Relaxed structures: AgCd2GaTe4

In AgCd2GaTe4, one Ga atom in 4 was replaced by Al, Ge or Sn. All runs used one cell of 32 atoms, in which the atoms and the lattice relaxed.

AgCd2GaTe4 (I-42m), relaxed in r2SCAN+D3(BJ):
{"group": "I-42m", "cell": {"a": 6.428, "c": 12.524}, "sites": [["Ag", "2a", 0, 0, 0], ["Cd", "4d", 0, 0.5, 0.25], ["Ga", "2b", 0, 0, 0.5], ["Te", "8i", 0.2393, 0.2393, 0.6178]]}

Al substituting for Ga in AgCd2GaTe4 (I-42m), 1 in 4, relaxed in r2SCAN:
{"group": "I-4m2", "cell": {"a": 9.148, "c": 25.204}, "sites": [["Ag", "4e", 0, 0, 0.2501], ["Ag", "4f", 0, 0.5, 0.0002], ["Al", "2b", 0, 0, 0.5], ["Cd", "16j", 0.2497, 0.25, 0.875], ["Ga", "2a", 0, 0, 0], ["Ga", "2c", 0, 0.5, 0.25], ["Ga", "2d", 0, 0.5, 0.75], ["Te", "8i", 0, 0.2383, 0.5588], ["Te", "8i", 0, 0.239, 0.0589], ["Te", "8i", 0, 0.2609, 0.8088], ["Te", "8i", 0, 0.2611, 0.309]]}

Al substituting for Ga in AgCd2GaTe4 (I-42m), 1 in 4, relaxed in PBEsol:
{"group": "I-4m2", "cell": {"a": 9.03, "c": 25.081}, "sites": [["Ag", "4e", 0, 0, 0.2501], ["Ag", "4f", 0, 0.5, 0.0002], ["Al", "2b", 0, 0, 0.5], ["Cd", "16j", 0.2497, 0.2499, 0.875], ["Ga", "2a", 0, 0, 0], ["Ga", "2c", 0, 0.5, 0.25], ["Ga", "2d", 0, 0.5, 0.75], ["Te", "8i", 0, 0.2415, 0.5588], ["Te", "8i", 0, 0.2419, 0.0589], ["Te", "8i", 0, 0.2579, 0.8088], ["Te", "8i", 0, 0.2581, 0.3089]]}

Al substituting for Ga in AgCd2GaTe4 (I-42m), 1 in 4, relaxed in r2SCAN+D3(BJ):
{"group": "I-4m2", "cell": {"a": 9.092, "c": 25.041}, "sites": [["Ag", "4e", 0, 0, 0.2502], ["Ag", "4f", 0, 0.5, 0.0001], ["Al", "2b", 0, 0, 0.5], ["Cd", "16j", 0.2497, 0.25, 0.875], ["Ga", "2a", 0, 0, 0], ["Ga", "2c", 0, 0.5, 0.25], ["Ga", "2d", 0, 0.5, 0.75], ["Te", "8i", 0, 0.2387, 0.5588], ["Te", "8i", 0, 0.2393, 0.0589], ["Te", "8i", 0, 0.2605, 0.8088], ["Te", "8i", 0, 0.2608, 0.309]]}

Al substituting for Ga in AgCd2GaTe4 (I-42m), 1 in 4, relaxed in HSE06:
{"group": "I-4m2", "cell": {"a": 9.158, "c": 25.252}, "sites": [["Ag", "4e", 0, 0, 0.2501], ["Ag", "4f", 0, 0.5, 0.0001], ["Al", "2b", 0, 0, 0.5], ["Cd", "16j", 0.2499, 0.2501, 0.875], ["Ga", "2a", 0, 0, 0], ["Ga", "2c", 0, 0.5, 0.25], ["Ga", "2d", 0, 0.5, 0.75], ["Te", "8i", 0, 0.2374, 0.5588], ["Te", "8i", 0, 0.2382, 0.059], ["Te", "8i", 0, 0.2617, 0.809], ["Te", "8i", 0, 0.2617, 0.309]]}

Ge substituting for Ga in AgCd2GaTe4 (I-42m), 1 in 4, relaxed in r2SCAN:
{"group": "I-4m2", "cell": {"a": 9.167, "c": 25.31}, "sites": [["Ag", "4e", 0, 0, 0.2523], ["Ag", "4f", 0, 0.5, 0.001], ["Cd", "16j", 0.2472, 0.2486, 0.8742], ["Ga", "2a", 0, 0, 0], ["Ga", "2c", 0, 0.5, 0.25], ["Ga", "2d", 0, 0.5, 0.75], ["Ge", "2b", 0, 0, 0.5], ["Te", "8i", 0, 0.2382, 0.0591], ["Te", "8i", 0, 0.2486, 0.5605], ["Te", "8i", 0, 0.2588, 0.8073], ["Te", "8i", 0, 0.2625, 0.3096]]}

Ge substituting for Ga in AgCd2GaTe4 (I-42m), 1 in 4, relaxed in PBEsol:
{"group": "I-4m2", "cell": {"a": 9.05, "c": 25.177}, "sites": [["Ag", "4e", 0, 0, 0.2519], ["Ag", "4f", 0, 0.5, 0.0014], ["Cd", "16j", 0.2475, 0.2489, 0.8743], ["Ga", "2a", 0, 0, 0], ["Ga", "2c", 0, 0.5, 0.25], ["Ga", "2d", 0, 0.5, 0.75], ["Ge", "2b", 0, 0, 0.5], ["Te", "8i", 0, 0.241, 0.0592], ["Te", "8i", 0, 0.2512, 0.5603], ["Te", "8i", 0, 0.2561, 0.8074], ["Te", "8i", 0, 0.2593, 0.3096]]}

Ge substituting for Ga in AgCd2GaTe4 (I-42m), 1 in 4, relaxed in r2SCAN+D3(BJ):
{"group": "I-4m2", "cell": {"a": 9.113, "c": 25.144}, "sites": [["Ag", "4e", 0, 0, 0.2525], ["Ag", "4f", 0, 0.5, 0.0015], ["Cd", "16j", 0.247, 0.2488, 0.8742], ["Ga", "2a", 0, 0, 0], ["Ga", "2c", 0, 0.5, 0.25], ["Ga", "2d", 0, 0.5, 0.75], ["Ge", "2b", 0, 0, 0.5], ["Te", "8i", 0, 0.2383, 0.0592], ["Te", "8i", 0, 0.2493, 0.5605], ["Te", "8i", 0, 0.2583, 0.8072], ["Te", "8i", 0, 0.2624, 0.3097]]}

Ge substituting for Ga in AgCd2GaTe4 (I-42m), 1 in 4, relaxed in HSE06:
{"group": "I-4m2", "cell": {"a": 9.175, "c": 25.376}, "sites": [["Ag", "4e", 0, 0, 0.2523], ["Ag", "4f", 0, 0.5, 0.0009], ["Cd", "16j", 0.2472, 0.2486, 0.8742], ["Ga", "2a", 0, 0, 0], ["Ga", "2c", 0, 0.5, 0.25], ["Ga", "2d", 0, 0.5, 0.75], ["Ge", "2b", 0, 0, 0.5], ["Te", "8i", 0, 0.2376, 0.0592], ["Te", "8i", 0, 0.2476, 0.5607], ["Te", "8i", 0, 0.2596, 0.8074], ["Te", "8i", 0, 0.2633, 0.3097]]}

Sn substituting for Ga in AgCd2GaTe4 (I-42m), 1 in 4, relaxed in r2SCAN:
{"group": "I-4m2", "cell": {"a": 9.186, "c": 25.517}, "sites": [["Ag", "4e", 0, 0, 0.2556], ["Ag", "4f", 0, 0.5, 0.0031], ["Cd", "16j", 0.2437, 0.2458, 0.8728], ["Ga", "2a", 0, 0, 0], ["Ga", "2c", 0, 0.5, 0.25], ["Ga", "2d", 0, 0.5, 0.75], ["Sn", "2b", 0, 0, 0.5], ["Te", "8i", 0, 0.2373, 0.0594], ["Te", "8i", 0, 0.2557, 0.805], ["Te", "8i", 0, 0.2613, 0.5645], ["Te", "8i", 0, 0.2649, 0.3104]]}

Sn substituting for Ga in AgCd2GaTe4 (I-42m), 1 in 4, relaxed in PBEsol:
{"group": "I-4m2", "cell": {"a": 9.071, "c": 25.368}, "sites": [["Ag", "4e", 0, 0, 0.2551], ["Ag", "4f", 0, 0.5, 0.0033], ["Cd", "16j", 0.2442, 0.246, 0.8729], ["Ga", "2a", 0, 0, 0], ["Ga", "2c", 0, 0.5, 0.25], ["Ga", "2d", 0, 0.5, 0.75], ["Sn", "2b", 0, 0, 0.5], ["Te", "8i", 0, 0.2402, 0.0595], ["Te", "8i", 0, 0.2531, 0.8053], ["Te", "8i", 0, 0.2616, 0.3103], ["Te", "8i", 0, 0.2639, 0.5642]]}

Sn substituting for Ga in AgCd2GaTe4 (I-42m), 1 in 4, relaxed in r2SCAN+D3(BJ):
{"group": "I-4m2", "cell": {"a": 9.13, "c": 25.354}, "sites": [["Ag", "4e", 0, 0, 0.2561], ["Ag", "4f", 0, 0.5, 0.0037], ["Cd", "16j", 0.2434, 0.2458, 0.8728], ["Ga", "2a", 0, 0, 0], ["Ga", "2c", 0, 0.5, 0.25], ["Ga", "2d", 0, 0.5, 0.75], ["Sn", "2b", 0, 0, 0.5], ["Te", "8i", 0, 0.2373, 0.0595], ["Te", "8i", 0, 0.2551, 0.8049], ["Te", "8i", 0, 0.2621, 0.5644], ["Te", "8i", 0, 0.2649, 0.3106]]}

Sn substituting for Ga in AgCd2GaTe4 (I-42m), 1 in 4, relaxed in HSE06:
{"group": "I-4m2", "cell": {"a": 9.194, "c": 25.578}, "sites": [["Ag", "4e", 0, 0, 0.2553], ["Ag", "4f", 0, 0.5, 0.0027], ["Cd", "16j", 0.2439, 0.2459, 0.8728], ["Ga", "2a", 0, 0, 0], ["Ga", "2c", 0, 0.5, 0.25], ["Ga", "2d", 0, 0.5, 0.75], ["Sn", "2b", 0, 0, 0.5], ["Te", "8i", 0, 0.2366, 0.0595], ["Te", "8i", 0, 0.2567, 0.8053], ["Te", "8i", 0, 0.2601, 0.5646], ["Te", "8i", 0, 0.2655, 0.3104]]}
